Relaxed structures: F-43m GaP(111)B on P-3m1 SnSe2(0001)

4 cells of GaP(111)B on 4 of SnSe2(0001), with [1-10] along [11-20]; the film is strained by −0.2% and −0.2% in the plane and +0.2% along its normal. The learned potential PET-MAD placed the film on the substrate, for up to three pairs of terminations. DFT then relaxed up to 6 Å on each side of the interface, with the rest of the substrate held and the rest of the film rigid, and the same atoms of each slab alone.

The interface (32 Ga, 32 P, 32 Se and 16 Sn atoms), relaxed in r2SCAN+rVV10:
112
Lattice="7.669 0 0 -3.8345 6.6416 0 0 0 61.44" pbc="T T F"
Se 1.925 1.112 6.959
Se 5.759 1.112 6.959
Se 0.008 4.433 6.959
Se 3.842 4.433 6.959
Sn 0.008 0.003 8.527
Sn 3.842 0.003 8.527
Sn -1.909 3.324 8.527
Sn 1.925 3.324 8.527
Se 0.005 2.217 10.1
Se 3.839 2.217 10.1
Se -1.912 5.537 10.1
Se 1.922 5.537 10.1
Se 1.917 1.107 13.133
Se 5.752 1.107 13.133
Se 0 4.428 13.133
Se 3.835 4.428 13.133
Sn 0 0 14.709
Sn 3.834 0 14.709
Sn -1.917 3.321 14.709
Sn 1.917 3.321 14.709
Se 0 2.214 16.284
Se 3.835 2.214 16.284
Se -1.917 5.535 16.284
Se 1.917 5.535 16.284
Se 1.917 1.107 19.354
Se 5.752 1.107 19.354
Se 0 4.428 19.354
Se 3.835 4.428 19.354
Sn 0 0 20.929
Sn 3.834 0 20.929
Sn -1.917 3.321 20.929
Sn 1.917 3.321 20.929
Se 0 2.214 22.505
Se 3.835 2.214 22.505
Se -1.917 5.535 22.505
Se 1.917 5.535 22.505
Se 1.908 3.32 25.472
Se -1.923 3.336 25.618
Se -3.83 6.634 25.618
Se -0.022 6.63 25.618
Sn 0.065 2.251 27.107
Sn 3.761 2.251 27.104
Sn 1.913 5.452 27.106
Sn -1.922 5.531 27.246
Se 5.75 1.102 28.625
Se 1.916 1.143 28.765
Se 0.035 4.402 28.765
Se 3.797 4.402 28.765
Ga 5.744 1.09 31.033
P -1.92 5.515 31.896
P -0.136 2.12 32.322
P 3.958 2.121 32.32
P 1.912 5.666 32.322
Ga 1.905 0.97 32.894
Ga -0.112 4.471 32.896
Ga 3.929 4.474 32.893
Ga 5.741 1.091 33.586
P 1.911 1.088 35.334
P -0.004 4.406 35.337
P 3.828 4.406 35.334
P 5.746 1.086 35.804
Ga 1.91 3.301 36.182
Ga -1.925 3.383 36.238
Ga -3.773 6.582 36.238
Ga -0.079 6.582 36.238
P 1.912 3.299 38.591
P 5.746 3.299 38.591
P -0.006 6.62 38.591
P 3.829 6.62 38.591
Ga -0.005 2.192 39.38
Ga 3.829 2.192 39.38
Ga -1.923 5.513 39.38
Ga 1.912 5.513 39.38
P -0.005 2.192 41.734
P 3.829 2.192 41.734
P -1.923 5.513 41.734
P 1.912 5.513 41.734
Ga 1.912 1.085 42.523
Ga 5.746 1.085 42.523
Ga -0.005 4.406 42.523
Ga 3.829 4.406 42.523
P 1.912 1.085 44.877
P 5.746 1.085 44.877
P -0.005 4.406 44.877
P 3.829 4.406 44.877
Ga 1.912 3.299 45.666
Ga 5.746 3.299 45.666
Ga -0.006 6.62 45.666
Ga 3.829 6.62 45.666
P 1.912 3.299 48.021
P 5.746 3.299 48.021
P -0.006 6.62 48.021
P 3.829 6.62 48.021
Ga -0.005 2.192 48.81
Ga 3.829 2.192 48.81
Ga -1.923 5.513 48.81
Ga 1.912 5.513 48.81
P -0.011 2.199 51.152
P 3.838 2.198 51.151
P -1.923 5.505 51.152
P 1.913 5.514 51.165
Ga 1.914 1.087 51.893
Ga 5.749 1.095 51.981
Ga -0.011 4.404 51.984
Ga 3.837 4.403 51.983
P 1.914 1.084 54.305
P 5.746 1.333 54.369
P -0.219 4.284 54.374
P 4.041 4.283 54.373
Ga 1.91 3.458 54.475
Ga 0.136 6.542 54.477
Ga 3.693 6.542 54.476

The strained slab of F-43m GaP(111)B alone (32 Ga and 32 P atoms), relaxed in r2SCAN+rVV10:
64
Lattice="7.669 0 0 -3.8345 6.6416 0 0 0 38.4" pbc="T T F"
Ga 5.74 3.302 7.538
P 1.909 5.513 8.481
P -0.117 2.255 8.709
P 3.933 2.255 8.712
P -1.926 5.39 8.713
Ga 1.908 1.088 9.13
Ga 5.743 0.93 9.563
Ga 0.127 4.484 9.564
Ga 3.691 4.485 9.565
P 1.91 1.083 11.642
P 5.745 1.076 11.889
P -0.001 4.407 11.89
P 3.822 4.407 11.891
Ga 1.91 3.263 12.606
Ga 5.745 3.296 12.62
Ga -3.812 6.634 12.606
Ga -0.035 6.634 12.606
P 1.912 3.292 14.967
P 5.746 3.292 14.967
P -0.005 6.613 14.967
P 3.829 6.613 14.967
Ga -0.005 2.186 15.756
Ga 3.829 2.186 15.756
Ga -1.923 5.506 15.756
Ga 1.912 5.506 15.756
P -0.005 2.186 18.111
P 3.829 2.186 18.111
P -1.923 5.506 18.111
P 1.912 5.506 18.111
Ga 1.912 1.079 18.9
Ga 5.746 1.079 18.9
Ga -0.005 4.399 18.9
Ga 3.829 4.399 18.9
P 1.912 1.079 21.254
P 5.746 1.079 21.254
P -0.005 4.399 21.254
P 3.829 4.399 21.254
Ga 1.912 3.292 22.043
Ga 5.746 3.292 22.043
Ga -0.005 6.613 22.043
Ga 3.829 6.613 22.043
P 1.912 3.292 24.398
P 5.746 3.292 24.398
P -0.005 6.613 24.398
P 3.829 6.613 24.398
Ga -0.005 2.186 25.187
Ga 3.829 2.186 25.187
Ga -1.923 5.506 25.187
Ga 1.912 5.506 25.187
P -0.011 2.192 27.529
P 3.838 2.192 27.528
P -1.923 5.498 27.529
P 1.913 5.507 27.542
Ga 1.914 1.081 28.27
Ga 5.749 1.089 28.358
Ga -0.011 4.397 28.361
Ga 3.837 4.396 28.36
P 1.914 1.078 30.681
P 5.746 1.326 30.746
P -0.219 4.277 30.751
P 4.041 4.276 30.75
Ga 1.911 3.451 30.852
Ga 0.136 6.535 30.854
Ga 3.693 6.536 30.853

The interface (32 Ga, 32 P, 32 Se and 16 Sn atoms), relaxed in r2SCAN+rVV10:
112
Lattice="7.669 0 0 -3.8345 6.6416 0 0 0 61.44" pbc="T T F"
Se 1.925 1.112 6.558
Se 5.759 1.112 6.558
Se 0.008 4.433 6.558
Se 3.842 4.433 6.558
Sn 0.008 0.003 8.126
Sn 3.842 0.003 8.126
Sn -1.909 3.324 8.126
Sn 1.925 3.324 8.126
Se 0.005 2.217 9.699
Se 3.839 2.217 9.699
Se -1.912 5.537 9.699
Se 1.922 5.537 9.699
Se 1.917 1.107 12.732
Se 5.752 1.107 12.732
Se 0 4.428 12.732
Se 3.835 4.428 12.732
Sn 0 0 14.308
Sn 3.834 0 14.308
Sn -1.917 3.321 14.308
Sn 1.917 3.321 14.308
Se 0 2.214 15.884
Se 3.835 2.214 15.884
Se -1.917 5.535 15.884
Se 1.917 5.535 15.884
Se 1.917 1.107 18.953
Se 5.752 1.107 18.953
Se 0 4.428 18.953
Se 3.835 4.428 18.953
Sn 0 0 20.528
Sn 3.834 0 20.528
Sn -1.917 3.321 20.528
Sn 1.917 3.321 20.528
Se 0 2.214 22.104
Se 3.835 2.214 22.104
Se -1.917 5.535 22.104
Se 1.917 5.535 22.104
Se 5.693 0.954 25.015
Se -0.046 4.403 24.999
Se 3.698 4.441 25.005
Se 1.923 1.086 25.267
Sn 5.603 3.226 26.386
Sn 1.797 3.409 26.676
Sn 0.029 6.479 26.701
Sn 3.751 6.59 26.716
Se 3.668 2.11 28.342
Se -0.169 2.25 28.358
Se -1.963 5.374 28.358
Se 1.822 5.483 28.571
P 4.197 2.359 30.537
P 0.388 2.282 30.586
P -1.61 5.741 30.593
Ga 4.45 0.021 31.134
Ga 2.304 3.744 31.154
Ga 3.815 6.559 31.241
Ga -1.515 3.488 31.253
P 4.127 0.092 33.53
P 2.191 3.443 33.539
P 0.277 0.106 33.589
P -1.651 3.419 33.601
Ga 2.212 1.217 34.333
Ga 6.024 1.195 34.38
Ga 0.281 4.536 34.372
Ga 4.096 4.539 34.381
P 2.196 1.21 36.722
P 6.03 1.21 36.722
P 0.279 4.531 36.722
P 4.113 4.531 36.722
Ga 0.279 2.317 37.511
Ga 4.113 2.317 37.511
Ga -1.638 5.638 37.511
Ga 2.196 5.638 37.511
P 0.279 2.317 39.865
P 4.113 2.317 39.865
P -1.638 5.638 39.865
P 2.196 5.638 39.865
Ga 0.279 0.103 40.654
Ga 4.113 0.103 40.654
Ga -1.639 3.424 40.654
Ga 2.196 3.424 40.654
P 0.279 0.103 43.009
P 4.113 0.103 43.009
P -1.639 3.424 43.009
P 2.196 3.424 43.009
Ga 2.196 1.21 43.798
Ga 6.03 1.21 43.798
Ga 0.279 4.531 43.798
Ga 4.113 4.531 43.798
P 2.196 1.21 46.152
P 6.03 1.21 46.152
P 0.279 4.531 46.152
P 4.113 4.531 46.152
Ga 0.279 2.317 46.941
Ga 4.113 2.317 46.941
Ga -1.638 5.638 46.941
Ga 2.196 5.638 46.941
P 0.28 2.317 49.26
P 4.114 2.254 49.306
P -1.587 5.668 49.307
P 2.139 5.671 49.303
Ga 0.276 0.088 49.966
Ga -1.652 3.432 49.969
Ga 2.212 3.434 49.963
Ga 4.11 0.103 50.381
P 0.275 0.125 52.303
P -1.627 3.416 52.304
P 2.178 3.415 52.299
Ga 4.108 4.535 52.602
P 4.112 0.1 52.931
Ga 1.983 1.334 53.395
Ga 6.241 1.337 53.403
Ga 0.277 4.281 53.398
P 0.281 2.316 54.923

The strained slab of F-43m GaP(111)B alone (32 Ga and 32 P atoms), relaxed in r2SCAN+rVV10:
64
Lattice="7.669 0 0 -3.8345 6.6416 0 0 0 38.4" pbc="T T F"
P 0.199 2.337 6.897
P 4.157 2.336 6.897
P -1.655 5.551 6.896
Ga 0.671 0.324 7.892
Ga 3.686 0.324 7.892
Ga 2.179 2.935 7.892
Ga -1.656 3.408 7.912
P 0.228 0.069 10.192
P 4.127 0.069 10.193
P -1.657 3.408 10.245
P 2.177 3.446 10.192
Ga 2.177 1.195 10.973
Ga 6.012 1.211 10.996
Ga 0.246 4.507 10.996
Ga 4.109 4.507 10.996
P 2.176 1.194 13.346
P 6.011 1.194 13.346
P 0.259 4.515 13.346
P 4.093 4.515 13.346
Ga 0.259 2.301 14.135
Ga 4.093 2.301 14.135
Ga -1.658 5.622 14.135
Ga 2.176 5.622 14.135
P 0.259 2.301 16.489
P 4.093 2.301 16.489
P -1.658 5.622 16.489
P 2.176 5.622 16.489
Ga 0.259 0.088 17.279
Ga 4.093 0.088 17.279
Ga -1.658 3.408 17.279
Ga 2.176 3.408 17.279
P 0.259 0.088 19.633
P 4.093 0.088 19.633
P -1.658 3.408 19.633
P 2.176 3.408 19.633
Ga 2.176 1.194 20.422
Ga 6.011 1.194 20.422
Ga 0.259 4.515 20.422
Ga 4.093 4.515 20.422
P 2.176 1.194 22.776
P 6.011 1.194 22.776
P 0.259 4.515 22.776
P 4.093 4.515 22.776
Ga 0.259 2.301 23.565
Ga 4.093 2.301 23.565
Ga -1.658 5.622 23.565
Ga 2.176 5.622 23.565
P 4.094 2.238 25.93
P 0.26 2.301 25.885
P -1.607 5.653 25.931
P 2.119 5.655 25.928
Ga 0.256 0.072 26.59
Ga -1.672 3.416 26.593
Ga 2.192 3.419 26.587
Ga 4.09 0.088 27.005
P 0.255 0.109 28.927
P -1.647 3.401 28.929
P 2.158 3.4 28.924
Ga 4.088 4.519 29.226
P 4.092 0.084 29.555
Ga 1.963 1.319 30.019
Ga 6.221 1.321 30.027
Ga 0.257 4.266 30.023
P 0.261 2.3 31.547
